Relaxed crystal structures

SmV2O6(IO3) (Pbcm), relaxed in r2SCAN:
{"group": "Pbcm", "cell": {"a": 6.976, "b": 14.339, "c": 7.181}, "sites": [["Sm", "4d", 0.1482, 0.0468, 0.25], ["V", "4c", 0.461, 0.25, 0], ["V", "4d", 0.1796, 0.7715, 0.25], ["I", "4d", 0.2974, 0.4457, 0.25], ["O", "4c", 0.7388, 0.25, 0], ["O", "4d", 0.0099, 0.6929, 0.25], ["O", "4d", 0.0811, 0.876, 0.25], ["O", "4d", 0.4724, 0.0009, 0.25], ["O", "4d", 0.4704, 0.7801, 0.25], ["O", "8e", 0.1732, 0.5125, 0.069], ["O", "8e", 0.3264, 0.1578, 0.0462]]}
